Relaxed structures from a DFT study of interstitial H near the interface of pseudomorphic Al0.25Ga0.75N on GaN(0001)

They can include metastable forms and reference structures, such as a clean host or a free molecule. Learned potentials proposed many of the starting structures, and made any amorphous part.

A periodic cell (Al20Ga140HN160, net moment 1 μB), relaxed in r2SCAN:
321
Lattice="12.7344 0 0 0 11.0283 0 0 0 25.7721" pbc="T T T"
N -0.001 7.359 0.65
N -0.001 1.842 0.721
N 3.189 1.835 0.65
N 6.366 1.842 0.704
N 9.543 1.835 0.65
N 1.588 4.594 0.721
N 4.781 4.598 0.698
N 7.951 4.598 0.698
N 11.144 4.594 0.721
N 3.189 7.357 0.698
N 6.366 7.354 0.659
N 9.543 7.357 0.698
N 1.594 10.103 0.698
N 4.774 10.109 0.704
N 7.958 10.109 0.704
N 11.138 10.103 0.698
Ga 1.61 0.913 1.307
Ga 4.774 0.92 1.329
Ga 7.958 0.92 1.329
Ga 11.122 0.913 1.307
Ga 3.198 3.665 1.308
Ga 6.366 3.676 1.339
Ga 9.534 3.665 1.308
Ga 12.733 3.677 1.349
Ga 4.782 6.438 1.328
Ga 7.95 6.438 1.328
Ga 1.588 6.453 1.307
Ga 11.143 6.453 1.307
Ga -0.001 9.189 1.326
Ga 3.187 9.191 1.339
Ga 6.366 9.184 1.331
Ga 9.545 9.191 1.339
N 1.616 0.902 3.263
N 4.776 0.92 3.286
N 7.956 0.92 3.286
N 11.117 0.903 3.263
N 3.209 3.664 3.263
N 6.366 3.674 3.292
N 9.523 3.664 3.263
N 4.777 6.433 3.286
N 7.955 6.434 3.286
N 1.594 6.465 3.263
N 11.138 6.465 3.263
N -0.001 9.193 3.285
N 3.189 9.192 3.292
N 6.366 9.188 3.287
N 9.542 9.192 3.292
N -0.001 3.677 3.368
Ga -0.001 1.75 3.838
Ga 1.668 4.641 3.838
Ga 11.065 4.64 3.839
Ga 3.191 1.834 3.925
Ga 6.366 1.837 3.927
Ga 9.541 1.834 3.925
Ga 4.787 4.598 3.927
Ga 7.946 4.598 3.927
Ga -0.001 7.36 3.925
Ga 3.195 7.362 3.927
Ga 6.366 7.355 3.931
Ga 9.537 7.362 3.927
Ga 1.598 10.098 3.926
Ga 4.78 10.112 3.928
Ga 7.953 10.112 3.928
Ga 11.134 10.098 3.926
N -0.001 1.794 5.826
Ga 0 3.677 5.831
N 1.63 4.619 5.826
N 11.104 4.618 5.827
N 3.18 1.84 5.881
N 6.366 1.839 5.883
N 9.553 1.841 5.881
N 4.773 4.595 5.883
N 7.96 4.595 5.884
N -0.001 7.35 5.881
N 3.182 7.352 5.883
N 6.366 7.353 5.886
N 9.551 7.352 5.883
N 1.591 10.11 5.883
N 4.775 10.111 5.884
N 7.957 10.111 5.883
N 11.141 10.111 5.883
Ga 1.599 0.916 6.526
Ga 4.777 0.918 6.525
Ga 7.955 0.918 6.525
Ga 11.133 0.916 6.526
Ga 3.19 3.671 6.526
Ga 6.366 3.676 6.525
Ga 9.543 3.671 6.526
Ga 1.59 6.443 6.526
Ga 4.775 6.434 6.525
Ga 7.957 6.434 6.525
Ga 11.142 6.443 6.526
Ga -0.001 9.193 6.525
Ga 3.186 9.191 6.525
Ga 6.366 9.191 6.525
Ga 9.546 9.192 6.525
H 12.731 3.677 7.742
N 1.586 0.92 8.48
N 4.771 0.922 8.479
N 7.961 0.922 8.479
N 11.146 0.921 8.48
N 3.178 3.679 8.48
N 6.366 3.675 8.481
N 9.554 3.679 8.48
N 1.591 6.429 8.48
N 4.774 6.433 8.48
N 7.958 6.433 8.48
N 11.141 6.429 8.48
N -0.001 9.187 8.48
N 3.184 9.192 8.481
N 6.366 9.193 8.479
N 9.548 9.192 8.481
N 12.733 3.676 8.752
Ga 3.183 1.838 9.126
Ga 6.366 1.837 9.122
Ga 9.55 1.838 9.126
Ga 4.78 4.597 9.122
Ga 7.952 4.597 9.122
Ga -0.001 7.351 9.126
Ga 3.188 7.357 9.122
Ga 6.366 7.355 9.119
Ga 9.544 7.357 9.122
Ga 1.593 10.103 9.123
Ga 4.777 10.112 9.121
Ga 7.955 10.113 9.121
Ga 11.139 10.103 9.123
Ga -0.001 1.771 9.189
Ga 1.649 4.629 9.189
Ga 11.082 4.63 9.189
N -0.001 1.823 11.12
N 3.18 1.84 11.076
N 6.366 1.836 11.076
N 9.552 1.84 11.077
N 1.604 4.604 11.12
N 4.772 4.596 11.077
N 7.96 4.596 11.077
N 11.128 4.604 11.121
N -0.001 7.351 11.077
N 3.182 7.351 11.077
N 6.366 7.353 11.071
N 9.55 7.351 11.077
N 1.589 10.111 11.078
N 4.777 10.112 11.076
N 7.955 10.112 11.076
N 11.143 10.111 11.078
Ga 1.601 0.913 11.739
Ga 4.774 0.92 11.719
Ga 7.958 0.92 11.719
Ga 11.131 0.913 11.739
Ga -0.001 3.677 11.727
Ga 3.193 3.671 11.739
Ga 6.366 3.676 11.708
Ga 9.539 3.671 11.739
Ga 1.592 6.446 11.739
Ga 4.777 6.435 11.718
Ga 7.955 6.435 11.718
Ga 11.14 6.446 11.739
Ga -0.001 9.19 11.721
Ga 3.185 9.191 11.708
Ga 6.366 9.189 11.717
Ga 9.547 9.191 11.708
N 1.625 0.936 13.691
N 4.744 0.938 13.678
N 7.988 0.938 13.678
N 11.107 0.935 13.691
N 3.185 3.639 13.691
N 9.546 3.639 13.691
N 6.366 3.677 13.654
N 12.733 3.677 13.667
N 1.56 6.456 13.691
N 4.805 6.451 13.677
N 7.927 6.451 13.677
N 11.172 6.456 13.691
N 3.183 9.191 13.654
N 6.366 9.155 13.676
N 9.549 9.191 13.654
N 12.733 9.156 13.68
Ga -0.001 1.837 14.301
Al 3.186 1.837 14.29
Ga 6.366 1.839 14.294
Al 9.546 1.837 14.29
Ga 1.592 4.596 14.301
Ga 4.777 4.597 14.299
Ga 7.954 4.596 14.299
Ga 11.14 4.596 14.301
Al -0.001 7.356 14.291
Ga 3.186 7.355 14.299
Al 6.366 7.353 14.28
Ga 9.546 7.355 14.299
Ga 1.592 10.107 14.3
Ga 4.775 10.11 14.294
Ga 7.957 10.11 14.293
Ga 11.14 10.107 14.3
N 3.184 1.838 16.18
N 9.549 1.838 16.18
N 6.366 1.875 16.25
N -0.001 7.354 16.181
N 6.366 7.353 16.173
N 4.743 10.092 16.249
N 7.989 10.092 16.249
N -0.001 1.874 16.255
N 1.56 4.578 16.255
N 4.806 4.579 16.253
N 7.926 4.578 16.253
N 11.172 4.578 16.255
N 3.184 7.389 16.253
N 9.548 7.389 16.253
N 1.622 10.091 16.254
N 11.11 10.091 16.254
Ga 1.597 0.923 16.855
Ga 4.769 0.923 16.854
Ga 7.963 0.923 16.854
Ga 11.135 0.923 16.855
Ga 3.183 3.67 16.855
Al 6.366 3.676 16.85
Ga 9.549 3.67 16.855
Al 12.733 3.677 16.852
Ga 1.585 6.438 16.855
Ga 4.781 6.438 16.854
Ga 7.95 6.438 16.854
Ga 11.146 6.438 16.855
Al 3.183 9.191 16.85
Ga 6.366 9.184 16.851
Al 9.548 9.191 16.85
Ga 12.733 9.184 16.857
N 6.366 3.677 18.74
N 12.733 3.677 18.742
N 3.182 9.191 18.74
N 9.549 9.191 18.74
N 1.624 0.939 18.811
N 4.741 0.939 18.809
N 7.991 0.939 18.809
N 11.108 0.939 18.811
N 3.182 3.639 18.811
N 9.549 3.639 18.811
N 1.558 6.453 18.811
N 4.807 6.453 18.809
N 7.925 6.453 18.809
N 11.174 6.453 18.811
N 6.366 9.152 18.806
N 12.733 9.153 18.812
Ga -0.001 1.846 19.412
Al 3.183 1.839 19.411
Ga 6.366 1.845 19.41
Al 9.549 1.839 19.411
Ga 1.585 4.592 19.412
Ga 4.78 4.593 19.41
Ga 7.952 4.593 19.41
Ga 11.147 4.592 19.412
Al -0.001 7.352 19.411
Ga 3.183 7.359 19.41
Al 6.366 7.353 19.408
Ga 9.549 7.359 19.41
Ga 1.597 10.107 19.411
Ga 4.769 10.106 19.409
Ga 7.963 10.106 19.409
Ga 11.135 10.107 19.411
N 3.182 1.839 21.299
N 9.55 1.839 21.299
N -0.001 7.352 21.299
N 6.366 7.354 21.295
N -0.001 1.878 21.37
N 6.366 1.877 21.365
N 1.557 4.576 21.37
N 4.807 4.577 21.367
N 7.925 4.577 21.367
N 11.175 4.576 21.37
N 3.182 7.391 21.367
N 9.55 7.391 21.367
N 1.624 10.092 21.367
N 4.742 10.091 21.365
N 7.99 10.091 21.365
N 11.108 10.092 21.368
Ga 1.597 0.924 21.969
Ga 4.769 0.923 21.966
Ga 7.963 0.923 21.966
Ga 11.135 0.924 21.969
Ga 3.182 3.67 21.969
Al 6.366 3.676 21.967
Ga 9.55 3.67 21.969
Al 12.733 3.677 21.972
Ga 1.585 6.437 21.969
Ga 4.782 6.438 21.966
Ga 7.95 6.438 21.966
Ga 11.147 6.437 21.969
Ga -0.001 9.184 21.964
Al 3.183 9.191 21.967
Ga 6.366 9.183 21.968
Al 9.548 9.191 21.967
N 1.624 0.94 23.927
N 4.741 0.939 23.921
N 7.991 0.939 23.921
N 11.108 0.94 23.927
N 3.182 3.638 23.927
N 9.55 3.638 23.927
N 6.366 3.675 23.857
N 12.733 3.677 23.867
N 1.557 6.452 23.927
N 4.811 6.455 23.921
N 7.921 6.455 23.921
N 11.175 6.453 23.927
N 3.184 9.192 23.858
N 6.366 9.151 23.923
N 9.547 9.192 23.858
N 12.733 9.151 23.919
Ga -0.001 1.844 24.528
Al 3.186 1.837 24.526
Ga 6.366 1.843 24.523
Al 9.546 1.837 24.526
Ga 1.587 4.593 24.528
Ga 4.781 4.596 24.519
Ga 7.951 4.596 24.519
Ga 11.145 4.593 24.528
Al -0.001 7.355 24.525
Ga 3.187 7.359 24.519
Al 6.366 7.354 24.533
Ga 9.545 7.359 24.519
Ga 1.595 10.104 24.518
Ga 4.772 10.108 24.523
Ga 7.96 10.108 24.523
Ga 11.137 10.104 24.518

A periodic cell (Al20Ga140HN160, net moment 1 μB), relaxed in r2SCAN:
321
Lattice="12.7344 0 0 0 11.0283 0 0 0 25.7721" pbc="T T T"
N -0.001 1.841 0.707
N 3.184 1.839 0.662
N 6.367 1.842 0.708
N 9.55 1.839 0.662
N 1.59 4.595 0.707
N 4.777 4.595 0.707
N 7.957 4.595 0.707
N 11.143 4.595 0.707
N -0.001 7.354 0.661
N 3.184 7.356 0.707
N 6.367 7.354 0.662
N 9.55 7.356 0.707
N 1.593 10.11 0.706
N 4.774 10.11 0.707
N 7.96 10.11 0.707
N 11.14 10.11 0.706
Ga 1.597 0.923 1.331
Ga 4.77 0.924 1.333
Ga 7.963 0.924 1.333
Ga 11.136 0.923 1.331
Ga -0.001 3.677 1.343
Ga 3.184 3.671 1.331
Ga 6.367 3.678 1.345
Ga 9.55 3.671 1.332
Ga 1.586 6.438 1.331
Ga 4.78 6.437 1.331
Ga 7.953 6.437 1.331
Ga 11.147 6.438 1.331
Ga -0.001 9.186 1.331
Ga 3.183 9.192 1.343
Ga 6.367 9.186 1.333
Ga 9.55 9.192 1.343
N 1.594 0.921 3.287
N 4.773 0.922 3.289
N 7.96 0.922 3.289
N 11.139 0.921 3.287
N -0.001 3.676 3.293
N 3.184 3.675 3.287
N 6.367 3.678 3.296
N 9.549 3.675 3.287
N 1.59 6.436 3.286
N 4.778 6.435 3.287
N 7.955 6.435 3.287
N 11.143 6.436 3.286
N -0.001 9.191 3.286
N 3.183 9.193 3.294
N 6.366 9.19 3.288
N 9.55 9.193 3.294
Ga -0.001 1.836 3.921
Ga 3.183 1.84 3.93
Ga 6.367 1.839 3.927
Ga 9.55 1.84 3.93
Ga 1.593 4.596 3.921
Ga 4.774 4.597 3.926
Ga 7.959 4.597 3.926
Ga 11.14 4.596 3.921
Ga -0.001 7.354 3.925
Ga 3.185 7.354 3.921
Ga 6.367 7.354 3.929
Ga 9.548 7.354 3.921
Ga 1.591 10.111 3.926
Ga 4.776 10.112 3.926
Ga 7.957 10.112 3.926
Ga 11.143 10.111 3.926
N 0 1.833 5.875
N 3.183 1.84 5.884
N 6.367 1.84 5.882
N 9.551 1.84 5.884
N 1.592 4.596 5.875
N 4.774 4.597 5.882
N 7.959 4.597 5.882
N 11.141 4.596 5.875
N 0 7.354 5.877
N 3.188 7.356 5.874
N 6.367 7.354 5.883
N 9.545 7.356 5.874
N 1.591 10.109 5.881
N 4.776 10.113 5.882
N 7.958 10.113 5.882
N 11.142 10.109 5.881
Ga 1.591 0.918 6.518
Ga 4.775 0.922 6.52
Ga 7.958 0.922 6.52
Ga 11.142 0.918 6.518
Ga -0.001 3.672 6.504
Ga 3.182 3.679 6.52
Ga 6.367 3.678 6.52
Ga 9.552 3.679 6.52
Ga 1.596 6.437 6.504
Ga 4.775 6.435 6.518
Ga 7.958 6.435 6.518
Ga 11.138 6.437 6.504
Ga -0.001 9.19 6.519
Ga 3.184 9.192 6.518
Ga 6.367 9.193 6.519
Ga 9.549 9.192 6.518
N 1.593 0.915 8.474
N 4.775 0.923 8.474
N 7.958 0.923 8.474
N 11.14 0.915 8.474
N 0 3.651 8.453
N 3.18 3.679 8.475
N 6.367 3.679 8.477
N 9.553 3.68 8.476
N 1.613 6.447 8.45
N 4.778 6.434 8.473
N 7.955 6.435 8.473
N 11.12 6.447 8.451
N -0.001 9.188 8.475
N 3.186 9.195 8.475
N 6.367 9.193 8.474
N 9.546 9.195 8.475
Ga -0.001 1.828 9.109
Ga 3.182 1.84 9.109
Ga 6.367 1.84 9.112
Ga 9.551 1.841 9.11
Ga 1.584 4.602 9.107
Ga 4.773 4.598 9.112
Ga 7.961 4.598 9.112
Ga 11.15 4.602 9.108
Ga -0.001 7.344 9.105
Ga 3.191 7.357 9.109
Ga 6.367 7.355 9.11
Ga 9.542 7.357 9.109
Ga 1.591 10.107 9.112
Ga 4.777 10.114 9.112
Ga 7.956 10.114 9.112
Ga 11.142 10.107 9.112
H -0.001 5.516 9.951
N 0 1.837 11.067
N 3.187 1.837 11.063
N 6.367 1.836 11.069
N 9.547 1.837 11.063
N 1.611 4.588 11.087
N 4.776 4.598 11.068
N 7.957 4.598 11.069
N 11.122 4.588 11.088
N 0 7.374 11.082
N 3.184 7.352 11.067
N 6.367 7.353 11.063
N 9.549 7.352 11.067
N 1.591 10.116 11.069
N 4.778 10.111 11.068
N 7.955 10.111 11.068
N 11.142 10.116 11.069
Ga 1.595 0.924 11.708
Ga 4.775 0.918 11.708
Ga 7.958 0.918 11.708
Ga 11.138 0.924 11.708
Ga -0.001 3.673 11.705
Ga 3.198 3.668 11.716
Ga 6.367 3.677 11.697
Ga 9.535 3.668 11.716
Ga 1.595 6.439 11.716
Ga 4.777 6.435 11.708
Ga 7.956 6.435 11.708
Ga 11.139 6.439 11.716
Ga -0.001 9.208 11.716
Ga 3.183 9.192 11.697
Ga 6.367 9.188 11.707
Ga 9.55 9.192 11.697
N -0.001 3.677 13.65
N 6.366 3.677 13.645
N 3.183 9.192 13.644
N 9.55 9.192 13.644
N 1.623 0.94 13.668
N 4.744 0.937 13.668
N 7.989 0.938 13.668
N 11.11 0.939 13.668
N 3.187 3.64 13.674
N 9.546 3.64 13.674
N 1.561 6.453 13.673
N 4.806 6.452 13.668
N 7.927 6.452 13.668
N 11.172 6.453 13.673
N -0.001 9.161 13.674
N 6.367 9.155 13.668
Ga -0.001 1.838 14.287
Al 3.184 1.838 14.275
Ga 6.367 1.839 14.285
Al 9.549 1.838 14.275
Ga 1.593 4.596 14.286
Ga 4.777 4.597 14.287
Ga 7.956 4.597 14.287
Ga 11.14 4.596 14.286
Al 0 7.356 14.273
Ga 3.185 7.355 14.287
Al 6.367 7.354 14.272
Ga 9.549 7.355 14.287
Ga 1.593 10.112 14.287
Ga 4.775 10.11 14.285
Ga 7.958 10.11 14.285
Ga 11.14 10.112 14.287
N 3.184 1.839 16.168
N 9.55 1.839 16.168
N -0.001 1.875 16.243
N 6.367 1.875 16.241
N 1.561 4.578 16.242
N 4.806 4.579 16.243
N 7.927 4.579 16.243
N 11.172 4.579 16.242
N 0 7.354 16.167
N 3.184 7.39 16.242
N 6.367 7.354 16.166
N 9.55 7.39 16.242
N 1.623 10.093 16.243
N 4.744 10.092 16.241
N 7.989 10.093 16.241
N 11.11 10.093 16.243
Ga 1.598 0.924 16.847
Ga 4.769 0.923 16.846
Ga 7.964 0.923 16.846
Ga 11.136 0.924 16.847
Al -0.001 3.678 16.842
Ga 3.183 3.67 16.846
Al 6.367 3.677 16.843
Ga 9.55 3.67 16.846
Ga 1.585 6.438 16.846
Ga 4.781 6.439 16.847
Ga 7.952 6.438 16.847
Ga 11.148 6.438 16.846
Ga -0.001 9.185 16.846
Al 3.183 9.192 16.842
Ga 6.367 9.184 16.846
Al 9.55 9.192 16.843
N -0.001 3.678 18.733
N 6.366 3.677 18.733
N 3.183 9.192 18.733
N 9.55 9.192 18.733
N 1.624 0.94 18.803
N 4.742 0.939 18.802
N 7.991 0.939 18.802
N 11.109 0.94 18.803
N 3.183 3.639 18.802
N 9.55 3.639 18.802
N 1.558 6.454 18.802
N 4.808 6.454 18.803
N 7.925 6.454 18.803
N 11.175 6.454 18.802
N -0.001 9.154 18.802
N 6.367 9.153 18.802
Ga -0.001 1.846 19.407
Al 3.183 1.839 19.406
Ga 6.367 1.846 19.407
Al 9.55 1.839 19.406
Ga 1.585 4.593 19.407
Ga 4.78 4.593 19.407
Ga 7.953 4.593 19.407
Ga 11.148 4.593 19.407
Al 0 7.354 19.406
Ga 3.183 7.36 19.407
Al 6.367 7.354 19.406
Ga 9.55 7.36 19.407
Ga 1.597 10.107 19.407
Ga 4.769 10.107 19.407
Ga 7.964 10.107 19.407
Ga 11.136 10.107 19.407
N 3.183 1.839 21.294
N 9.55 1.839 21.294
N 0 7.354 21.294
N 6.367 7.354 21.294
N -0.001 1.878 21.364
N 6.367 1.877 21.364
N 1.558 4.577 21.364
N 4.808 4.578 21.364
N 7.925 4.577 21.364
N 11.175 4.578 21.364
N 3.183 7.392 21.364
N 9.55 7.392 21.364
N 1.624 10.092 21.364
N 4.742 10.092 21.364
N 7.991 10.092 21.364
N 11.109 10.091 21.364
Ga 1.598 0.924 21.968
Ga 4.768 0.924 21.969
Ga 7.965 0.924 21.969
Ga 11.135 0.924 21.968
Al -0.001 3.678 21.969
Ga 3.183 3.67 21.968
Al 6.367 3.677 21.969
Ga 9.55 3.67 21.968
Ga 1.585 6.438 21.968
Ga 4.781 6.438 21.968
Ga 7.952 6.438 21.968
Ga 11.148 6.438 21.968
Ga -0.001 9.184 21.968
Al 3.183 9.192 21.969
Ga 6.367 9.184 21.969
Al 9.55 9.192 21.969
N 1.626 0.941 23.924
N 4.74 0.941 23.924
N 7.993 0.941 23.924
N 11.107 0.941 23.924
N 3.183 3.637 23.924
N 9.55 3.637 23.924
N -0.001 3.678 23.861
N 6.366 3.677 23.861
N 1.556 6.455 23.924
N 4.81 6.455 23.924
N 7.923 6.455 23.924
N 11.177 6.455 23.924
N -0.001 9.151 23.924
N 3.183 9.192 23.861
N 6.366 9.152 23.924
N 9.55 9.192 23.861
Ga -0.001 1.844 24.527
Al 3.183 1.839 24.536
Ga 6.367 1.844 24.528
Al 9.55 1.839 24.536
Ga 1.587 4.594 24.527
Ga 4.779 4.594 24.527
Ga 7.954 4.594 24.527
Ga 11.146 4.594 24.527
Al -0.001 7.354 24.535
Ga 3.183 7.358 24.527
Al 6.367 7.354 24.536
Ga 9.55 7.358 24.527
Ga 1.595 10.108 24.526
Ga 4.771 10.109 24.527
Ga 7.962 10.109 24.527
Ga 11.138 10.108 24.526

A periodic cell (Al20Ga140HN160, charge +1), relaxed in r2SCAN:
321
Lattice="12.7344 0 0 0 11.0283 0 0 0 25.7721" pbc="T T T"
N -0.001 1.842 0.707
N 3.184 1.84 0.662
N 6.367 1.841 0.707
N 9.55 1.84 0.662
N 1.59 4.596 0.708
N 4.777 4.595 0.707
N 7.957 4.595 0.707
N 11.143 4.596 0.708
N -0.001 7.354 0.664
N 3.183 7.355 0.708
N 6.367 7.354 0.662
N 9.55 7.355 0.708
N 1.593 10.11 0.709
N 4.774 10.11 0.707
N 7.96 10.11 0.707
N 11.14 10.11 0.709
Ga 1.597 0.925 1.327
Ga 4.77 0.923 1.328
Ga 7.963 0.923 1.328
Ga 11.137 0.925 1.327
Ga -0.001 3.678 1.34
Ga 3.184 3.672 1.328
Ga 6.367 3.677 1.34
Ga 9.549 3.672 1.328
Ga 1.586 6.437 1.329
Ga 4.781 6.437 1.328
Ga 7.953 6.437 1.328
Ga 11.147 6.437 1.329
Ga -0.001 9.186 1.329
Ga 3.184 9.192 1.338
Ga 6.367 9.186 1.328
Ga 9.549 9.192 1.338
N 1.593 0.926 3.286
N 4.773 0.923 3.287
N 7.96 0.923 3.287
N 11.14 0.926 3.286
N -0.001 3.679 3.295
N 3.184 3.677 3.287
N 6.367 3.679 3.294
N 9.549 3.677 3.287
N 1.589 6.437 3.29
N 4.778 6.437 3.286
N 7.955 6.437 3.286
N 11.143 6.437 3.29
N -0.001 9.192 3.29
N 3.185 9.194 3.292
N 6.366 9.191 3.287
N 9.548 9.194 3.292
Ga -0.001 1.841 3.918
Ga 3.185 1.842 3.922
Ga 6.367 1.84 3.919
Ga 9.549 1.842 3.922
Ga 1.593 4.596 3.916
Ga 4.775 4.598 3.918
Ga 7.958 4.598 3.918
Ga 11.14 4.596 3.916
Ga -0.001 7.356 3.92
Ga 3.186 7.355 3.914
Ga 6.367 7.355 3.921
Ga 9.547 7.355 3.914
Ga 1.594 10.116 3.912
Ga 4.777 10.114 3.918
Ga 7.956 10.114 3.918
Ga 11.139 10.116 3.912
N 0 1.844 5.881
N 3.185 1.843 5.881
N 6.367 1.842 5.878
N 9.548 1.843 5.881
N 1.593 4.596 5.878
N 4.775 4.599 5.879
N 7.958 4.599 5.879
N 11.141 4.596 5.878
N 0 7.359 5.887
N 3.188 7.358 5.875
N 6.367 7.356 5.88
N 9.546 7.358 5.875
N 1.597 10.119 5.873
N 4.777 10.114 5.878
N 7.957 10.114 5.878
N 11.136 10.119 5.873
Ga 1.593 0.928 6.507
Ga 4.777 0.923 6.509
Ga 7.956 0.923 6.509
Ga 11.14 0.928 6.507
Ga -0.001 3.681 6.51
Ga 3.187 3.68 6.508
Ga 6.367 3.679 6.51
Ga 9.547 3.68 6.508
Ga 1.602 6.433 6.49
Ga 4.777 6.436 6.508
Ga 7.956 6.436 6.508
Ga 11.131 6.433 6.49
Ga -0.001 9.214 6.476
Ga 3.187 9.195 6.504
Ga 6.367 9.195 6.508
Ga 9.546 9.195 6.504
N -0.001 9.232 8.447
N 1.592 0.928 8.469
N 4.775 0.923 8.468
N 7.958 0.923 8.468
N 11.141 0.928 8.469
N 0 3.686 8.478
N 3.184 3.682 8.47
N 6.367 3.679 8.472
N 9.549 3.682 8.471
N 1.595 6.442 8.46
N 4.775 6.436 8.469
N 7.958 6.436 8.469
N 11.138 6.442 8.46
N 3.185 9.194 8.469
N 6.367 9.194 8.468
N 9.548 9.194 8.469
Ga -0.001 7.403 8.946
Ga -0.001 1.843 9.102
Ga 3.187 1.842 9.098
Ga 6.367 1.84 9.103
Ga 9.546 1.842 9.098
Ga 1.6 4.598 9.097
Ga 4.777 4.599 9.104
Ga 7.956 4.599 9.104
Ga 11.134 4.599 9.097
Ga 3.191 7.357 9.097
Ga 6.367 7.357 9.098
Ga 9.543 7.357 9.097
Ga 1.602 10.123 9.089
Ga 4.78 10.115 9.101
Ga 7.953 10.116 9.101
Ga 11.131 10.123 9.089
H -0.001 6.239 10.681
N 0 7.216 11.009
N 0 1.833 11.063
N 3.18 1.829 11.055
N 6.367 1.835 11.061
N 9.553 1.829 11.055
N 1.594 4.609 11.069
N 4.772 4.594 11.064
N 7.962 4.594 11.064
N 11.139 4.608 11.069
N 3.211 7.358 11.06
N 6.367 7.356 11.054
N 9.522 7.358 11.06
N 1.586 10.084 11.053
N 4.779 10.113 11.06
N 7.954 10.113 11.06
N 11.148 10.084 11.053
Ga 1.594 0.918 11.703
Ga 4.778 0.919 11.704
Ga 7.956 0.919 11.704
Ga 11.139 0.918 11.703
Ga -0.001 3.669 11.706
Ga 3.19 3.66 11.704
Ga 6.367 3.671 11.694
Ga 9.543 3.66 11.704
Ga 4.8 6.428 11.707
Ga 7.933 6.428 11.707
Ga -0.001 9.249 11.72
Ga 3.201 9.194 11.698
Ga 6.367 9.191 11.705
Ga 9.533 9.194 11.698
Ga 1.726 6.41 11.782
Ga 11.007 6.41 11.782
N -0.001 3.67 13.645
N 6.366 3.672 13.639
N -0.001 9.126 13.64
N 3.186 9.183 13.64
N 9.547 9.183 13.64
N 1.62 0.923 13.658
N 4.744 0.932 13.661
N 7.989 0.933 13.661
N 11.113 0.923 13.658
N 3.182 3.633 13.661
N 9.551 3.633 13.661
N 1.572 6.445 13.691
N 4.807 6.446 13.665
N 7.926 6.445 13.665
N 11.161 6.445 13.691
N 6.367 9.149 13.662
Ga -0.001 1.827 14.287
Al 3.184 1.829 14.272
Ga 6.367 1.835 14.286
Al 9.549 1.829 14.272
Ga 1.595 4.574 14.302
Ga 4.777 4.588 14.288
Ga 7.956 4.587 14.288
Ga 11.139 4.574 14.302
Al 0 7.336 14.284
Al 6.367 7.349 14.276
Ga 3.203 7.355 14.31
Ga 9.531 7.355 14.31
Ga 1.599 10.1 14.287
Ga 4.779 10.108 14.288
Ga 7.954 10.108 14.288
Ga 11.134 10.1 14.287
N 3.182 1.831 16.161
N 9.552 1.831 16.161
N -0.001 1.867 16.236
N 6.367 1.869 16.237
N 1.56 4.57 16.245
N 4.805 4.572 16.238
N 7.928 4.572 16.238
N 11.173 4.571 16.245
N 0 7.346 16.165
N 6.367 7.347 16.165
N 3.186 7.384 16.249
N 9.547 7.384 16.249
N 1.619 10.082 16.233
N 4.744 10.087 16.238
N 7.99 10.087 16.238
N 11.114 10.082 16.233
Ga 1.597 0.917 16.849
Ga 4.769 0.918 16.848
Ga 7.964 0.919 16.848
Ga 11.136 0.917 16.849
Al -0.001 3.668 16.85
Al 6.367 3.67 16.844
Al 3.184 9.188 16.848
Al 9.549 9.188 16.849
Ga 3.185 3.661 16.852
Ga 9.548 3.661 16.852
Ga 1.586 6.431 16.855
Ga 4.785 6.43 16.855
Ga 7.948 6.429 16.855
Ga 11.147 6.431 16.855
Ga -0.001 9.176 16.854
Ga 6.367 9.179 16.85
N -0.001 3.671 18.734
N 6.366 3.673 18.731
N 3.182 9.188 18.733
N 9.551 9.188 18.733
N 1.624 0.933 18.799
N 4.742 0.935 18.8
N 7.992 0.935 18.8
N 11.109 0.933 18.799
N 3.183 3.634 18.802
N 9.55 3.634 18.802
N 1.558 6.448 18.803
N 4.808 6.448 18.804
N 7.925 6.448 18.804
N 11.175 6.448 18.803
N -0.001 9.148 18.802
N 6.367 9.149 18.801
Ga -0.001 1.84 19.411
Al 3.183 1.834 19.409
Ga 6.367 1.841 19.41
Al 9.55 1.834 19.409
Ga 1.586 4.587 19.412
Ga 4.781 4.587 19.412
Ga 7.952 4.587 19.412
Ga 11.147 4.587 19.412
Al 0 7.348 19.412
Al 6.367 7.349 19.411
Ga 3.184 7.356 19.412
Ga 9.55 7.356 19.412
Ga 1.597 10.103 19.413
Ga 4.769 10.103 19.411
Ga 7.964 10.103 19.411
Ga 11.136 10.102 19.413
N 3.183 1.836 21.294
N 9.551 1.836 21.294
N 0 7.35 21.296
N 6.367 7.35 21.296
N -0.001 1.873 21.364
N 6.367 1.874 21.363
N 1.558 4.574 21.365
N 4.808 4.574 21.365
N 7.926 4.574 21.365
N 11.175 4.574 21.365
N 3.183 7.388 21.365
N 9.55 7.388 21.365
N 1.624 10.088 21.365
N 4.742 10.088 21.364
N 7.991 10.088 21.364
N 11.109 10.088 21.365
Ga 1.598 0.921 21.971
Ga 4.768 0.921 21.97
Ga 7.965 0.921 21.97
Ga 11.135 0.921 21.971
Al -0.001 3.674 21.971
Ga 3.183 3.666 21.971
Al 6.367 3.674 21.971
Ga 9.55 3.666 21.971
Ga 1.585 6.435 21.971
Ga 4.781 6.435 21.971
Ga 7.952 6.435 21.971
Ga 11.148 6.435 21.971
Ga -0.001 9.181 21.972
Al 3.183 9.188 21.971
Ga 6.367 9.181 21.971
Al 9.55 9.188 21.971
N 1.626 0.939 23.925
N 4.74 0.939 23.925
N 7.993 0.939 23.925
N 11.107 0.939 23.925
N 3.183 3.636 23.925
N 9.55 3.636 23.925
N -0.001 3.676 23.862
N 6.366 3.676 23.862
N 1.556 6.453 23.926
N 4.809 6.453 23.925
N 7.924 6.453 23.925
N 11.177 6.453 23.926
N -0.001 9.15 23.926
N 6.366 9.15 23.925
N 3.183 9.19 23.863
N 9.55 9.19 23.863
Ga -0.001 1.842 24.526
Al 3.183 1.838 24.535
Ga 6.367 1.842 24.526
Al 9.55 1.838 24.535
Ga 1.587 4.593 24.527
Ga 4.779 4.593 24.526
Ga 7.954 4.592 24.526
Ga 11.146 4.593 24.527
Al -0.001 7.352 24.537
Ga 3.183 7.356 24.527
Al 6.367 7.352 24.535
Ga 9.55 7.356 24.527
Ga 1.595 10.107 24.527
Ga 4.771 10.107 24.526
Ga 7.962 10.107 24.526
Ga 11.138 10.107 24.527
